Relaxed structures: Fm-3m Pb(111) on P-3m1 CaZn2P2(0001)

4 cells of Pb(111) on 3 of CaZn2P2(0001), with [1-10] along [1-100]; the film is strained by −1.2% and −1.2% in the plane and +1.6% along its normal. The learned potential PET-MAD placed the film on the substrate, for up to three pairs of terminations. DFT then relaxed up to 6 Å on each side of the interface, with the rest of the substrate held and the rest of the film rigid, and the same atoms of each slab alone.

The interface (Ca12P24Pb20Zn24), relaxed in r2SCAN+rVV10:
80
Lattice="0 6.9347 0 -6.0056 -3.4673 0 0 0 53.76" pbc="T T F"
Zn -4.005 -2.311 7.267
Zn -2.003 1.157 7.267
Zn -0.001 4.624 7.267
P -2.005 -1.156 7.623
P -4.006 2.311 7.623
P -0.003 2.312 7.623
Ca -4.005 0 9.536
Ca -0.001 0 9.536
Ca -2.003 3.467 9.536
P -4.004 -2.312 11.306
P -2.002 1.155 11.306
P 0 4.622 11.306
Zn -2.002 -1.156 12.002
Zn -4.004 2.312 12.002
Zn 0 2.312 12.002
Zn -4.004 -2.312 13.81
Zn -2.002 1.156 13.81
Zn 0 4.623 13.81
P -2.002 -1.156 14.515
P -4.004 2.312 14.515
P 0 2.312 14.515
Ca -4.004 0 16.301
Ca 0 0 16.301
Ca -2.002 3.467 16.301
P -4.004 -2.312 18.088
P -2.002 1.156 18.088
P 0 4.623 18.088
Zn -2.002 -1.156 18.793
Zn -4.004 2.312 18.793
Zn 0 2.312 18.793
Zn -4.004 -2.312 20.601
Zn -2.002 1.156 20.601
Zn 0 4.623 20.601
P -2.002 -1.156 21.305
P -4.004 2.312 21.305
P 0 2.312 21.305
Ca -4.004 0 23.092
Ca 0 0 23.092
Ca -2.002 3.467 23.092
P -4.004 -2.312 24.878
P -2.002 1.156 24.878
P 0 4.623 24.878
Zn -2.002 -1.156 25.583
Zn -4.004 2.312 25.583
Zn 0 2.312 25.583
Zn -4.004 -2.312 27.391
Zn -2.002 1.156 27.391
Zn 0 4.623 27.391
P -2.003 -1.156 28.098
P -4.004 2.311 28.095
P -0.001 2.311 28.093
Ca -4.01 0 29.879
Ca 0 0.001 29.878
Ca -2.001 3.464 29.879
P -4.011 -2.313 31.718
P -2.003 1.156 31.721
P -0.002 4.62 31.718
Zn -4.009 2.306 32.273
Zn -0.001 2.313 32.299
Zn -2.005 5.775 32.287
Pb -5.141 0.618 34.845
Pb -2.027 2.116 34.788
Pb -4.862 4.071 34.782
Pb -2.015 5.74 35.176
Pb -4.044 -1.167 37.755
Pb -0.971 0.627 37.752
Pb -4.029 2.307 37.761
Pb -1.002 3.963 37.755
Pb -5.994 -1.144 40.572
Pb -2.991 0.59 40.572
Pb -5.994 2.323 40.572
Pb -2.991 4.057 40.572
Pb -4.996 -2.878 43.533
Pb -1.993 -1.144 43.533
Pb -4.996 0.589 43.533
Pb -1.993 2.323 43.533
Pb -3.988 -1.146 46.337
Pb -0.985 0.588 46.337
Pb -3.988 2.321 46.337
Pb -0.985 4.055 46.337

The strained slab of Fm-3m Pb(111) alone (Pb20), relaxed in r2SCAN+rVV10:
20
Lattice="0 6.9347 0 -6.0056 -3.4673 0 0 0 25.6" pbc="T T F"
Pb -5.029 0.533 7.108
Pb -2.026 2.267 7.108
Pb -5.029 4.001 7.108
Pb -2.026 5.734 7.108
Pb -4.029 -1.202 9.859
Pb -1.026 0.531 9.859
Pb -4.029 2.265 9.859
Pb -1.026 3.999 9.859
Pb -3.017 0.538 12.794
Pb -0.014 2.271 12.794
Pb -3.017 4.005 12.794
Pb -0.014 5.739 12.794
Pb -5.022 0.537 15.756
Pb -2.02 2.271 15.756
Pb -5.022 4.005 15.756
Pb -2.02 5.739 15.756
Pb -4.014 -1.198 18.559
Pb -1.011 0.536 18.559
Pb -4.014 2.269 18.559
Pb -1.011 4.003 18.559
